Relaxed surfaces of Y2Sc2O (P4/mmm)

Miller indices refer to the conventional cell with roughly a = 5.1 Å, c = 4.3 Å. A slab's termination, or an adsorbate's site, needn't be the most stable one. Unless it was free, the lattice is the bulk crystal's, which may come from another functional.

A (221) slab (14 O, 28 Sc and 28 Y atoms), relaxed in r2SCAN with the first 26 atoms held:
70
Lattice="7.1898 0 0 0 18.3813 0 0 0 26.8796" pbc="T T F"
Y 1.797 3.729 11.786
Y 5.392 3.729 11.786
O 3.595 8.325 11.786
Y 1.797 12.92 11.786
Y 5.392 12.92 11.786
O 0 17.515 11.786
Sc 0 1.08 12.613
Sc 3.595 1.08 12.613
Sc 0 10.271 12.613
Sc 3.595 10.271 12.613
O 0 3.026 13.44
Y 1.797 7.622 13.44
Y 5.392 7.622 13.44
O 3.595 12.217 13.44
Y 1.797 16.812 13.44
Y 5.392 16.812 13.44
Sc 0 4.972 14.267
Sc 3.595 4.972 14.267
Sc 0 14.163 14.267
Sc 3.595 14.163 14.267
Y 1.797 2.323 15.094
Y 5.392 2.323 15.094
O 0 6.918 15.094
Y 1.797 11.514 15.094
Y 5.392 11.514 15.094
O 3.595 16.109 15.094
Sc 0 17.103 7.682
Sc 3.595 17.279 7.705
Y 1.713 14.491 8.591
Y 5.477 14.491 8.591
Y 1.901 5.234 8.699
Y 5.289 5.234 8.699
O 3.595 0.461 8.862
Sc 0 2.514 9.17
Sc 3.595 2.479 9.251
Sc 3.595 11.759 9.28
O 0 9.734 9.415
Sc 0 11.693 9.398
Y 1.847 8.86 10.086
Y 5.343 8.86 10.086
O 0 13.692 10.116
O 3.595 4.448 10.162
Y 1.746 18.238 10.214
Y 5.444 18.238 10.214
Sc 3.595 15.566 10.905
Sc 0 6.313 11.035
Sc 0 15.579 11.024
Sc 3.595 6.312 11.164
Sc 0 8.931 15.715
Sc 3.595 8.93 15.845
Sc 3.595 18.046 15.856
Sc 0 18.058 15.975
O 0 10.795 16.718
Y 1.849 15.386 16.665
Y 5.341 15.386 16.665
O 3.595 1.551 16.764
Y 1.748 6.383 16.794
Y 5.442 6.383 16.794
Sc 3.595 3.55 17.481
O 3.595 5.509 17.465
Sc 0 3.484 17.6
Sc 0 12.764 17.629
Sc 3.595 12.729 17.709
O 0 14.782 18.017
Y 1.694 10.009 18.18
Y 5.496 10.009 18.18
Y 1.882 0.752 18.288
Y 5.308 0.752 18.288
Sc 0 16.346 19.175
Sc 3.595 16.521 19.197

A (111) slab (6 O, 12 Sc and 12 Y atoms), relaxed in r2SCAN with the first 10 atoms held:
30
Lattice="6.6131 0 0 2.7047 6.0347 0 0 0 30.3649" pbc="T T F"
Sc 1.204 0.78 13.128
Y 4.51 0.78 13.128
Y 2.556 3.797 13.128
Sc 5.863 3.797 13.128
O 9.169 5.938 14.498
Sc 3.158 2.045 15.867
Y 6.464 2.045 15.867
Y 4.51 5.063 15.867
Sc 7.817 5.063 15.867
O 6.464 4.187 17.237
Sc 1.978 1.281 7.524
Sc 6.599 4.274 7.638
Y 5.264 1.362 7.785
Y 3.396 4.247 7.785
O 5.306 3.436 9.055
Sc 8.559 5.543 10.318
Sc 3.918 2.537 10.433
Y 7.224 2.533 10.366
Y 5.266 5.556 10.366
O 2.547 1.649 11.745
Sc 0.48 0.311 18.604
Sc 5.117 3.314 18.604
Y 3.759 0.284 18.653
Y 1.796 3.314 18.653
O 3.755 2.432 19.992
Sc 2.315 1.499 21.288
Y 5.612 1.557 21.299
Y 3.716 4.485 21.299
Sc 6.973 4.516 21.377
O 0.759 0.491 21.962

A (211) slab (12 O, 24 Sc and 24 Y atoms), relaxed in r2SCAN:
60
Lattice="6.6131 0 0 2.4073 16.5082 0 0 0 27.3154" pbc="T T F"
Sc 3.727 2.588 7.842
Y 0.607 2.675 7.755
Sc 2.842 8.246 8.55
Y 7.707 16.204 8.617
Sc 4.399 16.31 8.555
O 2.442 3.924 8.667
Y 6.187 8.082 8.931
Sc 1.095 5.29 9.451
Y 5.986 13.379 9.611
Y 4.316 5.294 9.693
Sc 2.539 13.509 9.875
O 4.163 12.456 10.238
Sc 5.613 2.302 10.428
O 6.344 6.409 10.573
Sc 7.368 10.508 10.649
O 7.643 14.767 10.611
Y 2.333 2.417 10.707
Y 4.052 10.324 10.751
Y 1.923 7.619 11.531
Sc 6.125 15.988 11.471
Y 2.8 16.102 11.749
Sc 5.221 7.574 11.932
Sc 4.299 13.044 12.353
Y 6.471 4.675 12.473
O 2.46 0.721 12.623
Sc 3.107 4.899 12.735
O 3.867 8.936 12.741
Y 7.588 13.222 12.746
Sc 2.404 10.245 13.531
Y 4.491 1.923 13.556
Sc 1.207 1.991 13.784
Y 5.734 10.314 13.759
O 6.357 3.301 14.575
Sc 7.117 7.338 14.581
Y 5.043 15.523 14.57
O 7.764 11.516 14.692
Y 3.753 7.562 14.842
Sc 8.332 15.701 14.962
Sc 5.003 4.663 15.383
Y 3.219 12.644 15.567
Y 1.688 4.618 15.784
Sc 6.506 12.757 15.844
Y 6.172 1.913 16.564
Y 7.891 9.82 16.608
Sc 2.856 1.729 16.667
O 3.88 5.828 16.743
O 4.989 13.978 16.704
Sc 4.611 9.935 16.887
O 8.469 16.289 17.077
Sc 3.479 15.237 17.44
Y 5.908 6.943 17.623
Y 6.645 15.367 17.704
Sc 2.516 6.947 17.865
Y 4.037 4.155 18.384
O 7.782 8.313 18.648
Y 4.924 12.541 18.698
Sc 0.769 3.991 18.765
Sc 8.232 12.435 18.761
Sc 6.497 9.649 19.474
Y 3.005 9.562 19.56

A (211) slab (18 O, 36 Sc and 36 Y atoms), relaxed in r2SCAN:
90
Lattice="6.6131 0 0 2.4073 16.5082 0 0 0 33.3231" pbc="T T F"
Sc 3.776 2.597 7.842
Y 0.639 2.717 7.808
Sc 4.427 16.327 8.525
Sc 2.916 8.171 8.624
Y 7.727 16.233 8.608
O 2.51 3.916 8.717
Y 6.248 8.016 8.912
Sc 1.182 5.263 9.575
Y 5.966 13.423 9.6
Y 4.411 5.238 9.723
Sc 2.533 13.486 9.815
O 4.159 12.46 10.216
Sc 5.696 2.322 10.515
O 6.396 6.411 10.636
Sc 7.37 10.514 10.59
O 7.659 14.773 10.554
Y 2.421 2.382 10.718
Y 4.039 10.339 10.751
Sc 6.213 15.998 11.522
Y 1.865 7.654 11.623
Y 2.886 16.072 11.667
Sc 5.172 7.582 11.869
Sc 4.299 13.057 12.36
O 2.498 0.725 12.615
Y 6.49 4.748 12.63
Sc 3.17 4.859 12.732
O 3.832 8.934 12.711
Y 7.599 13.169 12.655
Y 4.534 1.959 13.642
Sc 2.438 10.264 13.613
Sc 1.224 1.989 13.728
Y 5.766 10.248 13.686
O 7.68 11.541 14.617
Y 4.968 15.612 14.59
O 6.45 3.267 14.66
Y 3.752 7.422 14.743
Sc 7.089 7.369 14.686
Sc 8.266 15.668 14.668
Y 3.039 12.802 15.591
Sc 6.341 12.811 15.645
Y 1.817 4.549 15.711
Sc 5.115 4.558 15.68
O 4.945 14.087 16.584
Sc 3.158 1.706 16.662
Y 6.464 1.706 16.662
O 3.778 5.834 16.739
Sc 4.362 9.961 16.662
Y 7.668 9.961 16.662
Sc 3.608 15.364 17.643
Y 6.906 15.372 17.612
Sc 2.382 7.11 17.678
Y 5.684 7.119 17.733
Y 4.971 12.499 18.58
Sc 8.247 12.552 18.637
O 6.479 0.146 18.663
Y 3.755 4.309 18.733
Sc 7.071 4.253 18.655
O 7.656 8.38 18.706
Sc 5.092 1.423 19.596
Y 2.957 9.673 19.637
Y 1.781 1.454 19.681
Sc 6.285 9.658 19.71
O 4.891 10.987 20.612
Sc 5.553 15.062 20.591
O 3.817 2.688 20.708
Y 1.125 6.752 20.668
Y 2.233 15.173 20.693
Sc 4.424 6.864 20.963
Sc 3.551 12.339 21.454
Y 5.837 3.849 21.656
Y 6.858 12.267 21.7
Sc 2.51 3.923 21.801
Y 3.894 1.031 22.605
Y 4.684 9.583 22.572
Sc 7.967 9.407 22.733
O 2.327 13.51 22.687
Sc 0.62 1.091 22.808
O 1.064 5.148 22.769
O 4.564 7.461 23.107
Sc 6.191 6.435 23.508
Y 4.312 14.683 23.6
Y 2.758 6.498 23.723
Sc 7.541 14.658 23.748
Y 2.475 11.905 24.411
O 6.213 16.005 24.606
Y 0.996 3.688 24.715
Sc 5.808 11.75 24.699
Sc 4.296 3.595 24.798
Y 5.677 0.696 25.515
Sc 2.539 0.816 25.482

A (112) slab (6 O, 12 Sc and 12 Y atoms), relaxed in r2SCAN with the first 13 atoms held:
30
Lattice="7.1898 0 0 0 8.3414 0 0 0 26.236" pbc="T T F"
O 0 3.216 11.295
Sc 0 7.387 11.295
Sc 3.595 7.387 11.295
Y 1.797 1.667 12.207
Y 5.392 1.667 12.207
O 3.595 0.118 13.118
Sc 0 4.289 13.118
Sc 3.595 4.289 13.118
Y 1.797 6.91 14.029
Y 5.392 6.91 14.029
Sc 0 1.19 14.941
Sc 3.595 1.19 14.941
O 0 5.361 14.941
Sc 0 4.983 7.701
Sc 3.595 5.064 7.822
Y 1.87 7.687 8.576
Y 5.319 7.687 8.576
Sc 3.595 2.134 9.346
Sc 0 2.203 9.507
O 3.595 6.239 9.485
Y 1.779 4.743 10.391
Y 5.41 4.743 10.391
Y 1.815 3.882 15.745
Y 5.375 3.882 15.745
O 3.595 2.407 16.718
Sc 0 6.629 16.676
Sc 3.595 6.642 16.831
O 0 0.056 17.629
Y 1.879 1.1 17.64
Y 5.311 1.1 17.64

A (101) slab (10 O, 20 Sc and 20 Y atoms), relaxed in r2SCAN:
50
Lattice="6.6131 0 0 0 10.1678 0 0 0 31.5565" pbc="T T F"
Y 4.809 7.613 7.368
Sc 1.496 7.507 7.815
O 4.831 9.429 8.4
Y 3.036 0.108 9.25
Y 3.021 5 9.252
Sc 6.491 5.184 9.356
Sc 6.451 10.087 9.36
Sc 4.693 7.651 10.58
Sc 4.641 2.614 10.843
O 1.323 0.105 10.898
O 1.305 5.089 10.934
Y 1.398 7.657 10.929
Y 1.271 2.586 11.097
Y 6.017 0.001 12.545
Sc 2.72 0.063 12.502
Sc 2.719 5.095 12.52
Y 6.024 5.16 12.564
O 4.088 0.02 14.098
Y 4.096 2.577 14.129
O 4.085 5.137 14.116
Y 4.041 7.664 14.09
Sc 0.771 2.58 14.228
Sc 0.768 7.665 14.205
Y 2.108 0.037 15.766
Sc 5.413 0.037 15.772
Y 2.098 5.121 15.79
Sc 5.406 5.121 15.784
Sc 3.434 7.664 17.329
O 0.121 0.054 17.44
Sc 3.438 2.581 17.352
Y 0.11 7.661 17.427
Y 0.164 2.58 17.466
O 0.117 5.104 17.458
Sc 1.487 0.011 19.037
Y 4.795 0.076 18.992
Y 4.802 5.085 19.011
Sc 1.486 5.147 19.055
Y 2.934 7.67 20.459
O 2.901 0.005 20.622
Y 2.807 2.573 20.627
O 2.883 5.189 20.659
Sc 6.178 7.698 20.713
Sc 6.126 2.567 20.977
Sc 4.328 0.1 22.201
Sc 4.367 5.003 22.196
Y 1.17 5.192 22.307
Y 1.184 10.084 22.304
O 5.987 4.345 23.157
Sc 2.709 2.424 23.742
Y 6.01 2.529 24.189

A (221) slab (7 O, 14 Sc and 14 Y atoms), relaxed in r2SCAN with the first 15 atoms held:
35
Lattice="7.1898 0 0 3.5949 9.1907 0 0 0 26.0525" pbc="T T F"
Sc 3.595 6.378 10.958
Sc 7.19 6.378 10.958
Y 1.797 3.729 11.786
Y 5.392 3.729 11.786
O 3.595 8.325 11.786
Sc 3.595 1.08 12.613
Sc 7.19 1.08 12.613
O 7.19 3.026 13.44
Y 5.392 7.622 13.44
Y 8.987 7.622 13.44
Sc 3.595 4.972 14.267
Sc 7.19 4.972 14.267
Y 1.797 2.323 15.094
Y 5.392 2.323 15.094
O 7.19 6.918 15.094
Sc 3.595 7.878 7.699
Sc 7.19 8.07 7.719
Y 5.321 5.242 8.579
Y 9.059 5.242 8.579
O 3.595 0.439 8.884
Sc 7.19 2.47 9.158
Sc 3.595 2.458 9.266
O 3.595 4.429 10.099
Y 5.334 9.042 10.222
Y 9.045 9.042 10.222
Sc 7.19 8.908 15.713
Sc 3.595 8.921 15.829
O 3.595 1.538 16.71
Y 5.435 6.37 16.795
Y 8.945 6.37 16.795
Sc 3.595 3.531 17.496
O 3.595 5.492 17.485
Sc 7.19 3.45 17.62
Y 1.893 0.771 18.171
Y 5.296 0.771 18.171

A (311) slab (14 O, 28 Sc and 28 Y atoms), relaxed in r2SCAN:
70
Lattice="6.6131 0 0 3.611 21.9986 0 0 0 25.8193" pbc="T T F"
Y 0.849 3.108 8.323
Sc 8.161 19.39 8.374
Sc 3.995 3.149 8.535
Sc 2.923 8.94 8.484
Y 4.845 19.287 8.53
Sc 2.28 13.713 8.584
Y 5.764 14.043 8.569
Y 6.241 8.55 8.656
O 5.661 2.176 8.919
O 2.531 4.551 9.038
O 7.708 15.263 9.198
Sc 2.296 0.291 9.583
Y 5.564 0.172 9.828
Sc 1.146 5.911 9.808
Y 3.104 16.665 9.845
Y 4.367 6.025 9.936
Sc 7.2 11.288 9.92
Sc 6.475 16.833 9.919
Y 3.89 11.299 10.284
O 6.371 7.294 10.645
O 4.946 18.156 10.595
Sc 5.792 3.152 11.088
Y 2.491 3.236 11.297
Y 6.817 19.736 11.328
Y 1.809 8.651 11.45
Sc 4.274 14.151 11.42
Sc 3.507 19.496 11.365
Y 7.557 14.089 11.49
Sc 5.137 8.709 11.614
O 8.954 21.089 12.049
O 3.777 10.104 12.403
Y 0.693 0.463 12.675
Sc 4.012 0.596 12.705
Sc 3.158 6.033 12.91
Y 6.464 6.033 12.91
Y 4.963 17.032 12.91
Sc 8.27 17.032 12.91
Sc 2.304 11.47 13.115
Y 5.623 11.604 13.144
O 2.539 1.962 13.416
O 7.586 12.976 13.77
Sc 1.179 3.357 14.205
Y 8.983 19.976 14.33
Y 4.507 3.415 14.369
Sc 5.653 19.914 14.399
Y 3.825 8.83 14.522
Y 3.109 14.329 14.491
Sc 6.42 14.569 14.454
Sc 7.137 8.914 14.732
O 6.558 4.772 15.175
O 4.981 15.909 15.224
Y 2.426 0.767 15.535
Sc 5.729 0.778 15.899
Y 1.949 6.041 15.883
Sc 3.451 17.232 15.901
Sc 5.17 6.155 16.011
Y 7.365 11.894 15.992
Y 6.823 17.4 15.974
Sc 4.02 11.775 16.236
O 8.832 18.801 16.621
O 3.784 7.515 16.782
O 7.268 9.89 16.9
Y 6.688 3.516 17.164
Sc 7.646 20.352 17.235
Sc 3.392 3.126 17.335
Sc 2.32 8.917 17.284
Y 5.082 14.778 17.289
Y 4.162 20.021 17.25
Sc 8.378 14.674 17.445
Y 5.466 8.958 17.496

A (311) slab (7 O, 14 Sc and 14 Y atoms), relaxed in r2SCAN with the first 11 atoms held:
35
Lattice="6.6131 0 0 -1.501 10.9993 0 0 0 25.8193" pbc="T T F"
O 3.76 10.091 11.407
Y 0.602 0.533 12.158
Sc 3.908 0.533 12.158
Y -0.149 6.033 12.158
Sc 3.158 6.033 12.158
O 2.556 1.975 12.91
Sc 1.204 3.417 13.661
Y 4.51 3.417 13.661
Sc 0.453 8.916 13.661
Y 3.76 8.916 13.661
O -0.149 4.858 14.412
Sc 3.879 2.969 7.846
Y 0.735 3.073 7.817
O 2.599 4.477 8.41
Sc 2.015 0.371 9.049
Sc 1.231 5.892 9.145
Y 5.28 0.154 9.231
Y 4.53 5.804 9.225
O -0.158 7.163 9.97
Sc 5.829 3.113 10.548
Y 2.557 3.239 10.705
Y 1.846 8.672 10.733
Sc 5.192 8.652 10.675
Y 2.471 0.853 15.097
Sc 5.141 6.317 15.102
Sc 5.738 0.809 15.153
Y 1.841 6.253 15.168
O 3.794 7.681 15.945
Y -0.226 3.775 16.521
Sc 2.349 9.097 16.629
O 0.786 10.283 16.567
Y -0.986 9.098 16.691
Sc 3.107 3.671 16.82
Y 3.896 6.487 17.982
Sc 0.581 6.418 18.133

A (212) slab (7 O, 14 Sc and 14 Y atoms), relaxed in r2SCAN with the first 12 atoms held:
35
Lattice="6.6131 0 0 2.7047 10.675 0 0 0 26.1389" pbc="T T F"
Y 2.556 5.778 11.521
Sc 5.863 5.778 11.521
Sc 1.204 2.862 12.295
Y 4.51 2.862 12.295
O 2.556 8.199 12.295
Sc 5.863 10.621 13.069
Y 9.169 10.621 13.069
O 6.464 2.367 13.844
Y 4.51 7.704 13.844
Sc 7.817 7.704 13.844
Sc 3.158 4.788 14.618
Y 6.464 4.788 14.618
Y 3.536 9.829 7.802
Sc 6.72 9.83 7.836
Sc 2.023 6.9 8.31
Y 5.306 6.975 8.448
Sc 3.916 3.8 9.196
Y 7.333 3.854 9.27
O 5.331 9.279 9.264
Sc 5.849 0.969 9.885
Y 2.593 0.919 10.164
O 2.596 3.376 10.729
Sc 3.908 8.702 10.77
Y 7.224 8.684 10.753
Y 1.74 1.819 15.259
Sc 5.098 1.831 15.383
O 6.426 7.217 15.408
Y 6.39 9.684 16.228
Sc 3.039 9.575 16.257
O 3.548 1.313 16.63
Sc 4.947 6.497 16.801
Y 8.189 6.61 16.877
O 3.35 5.475 17.404
Sc 6.732 3.629 17.596
Y 3.45 3.337 17.715
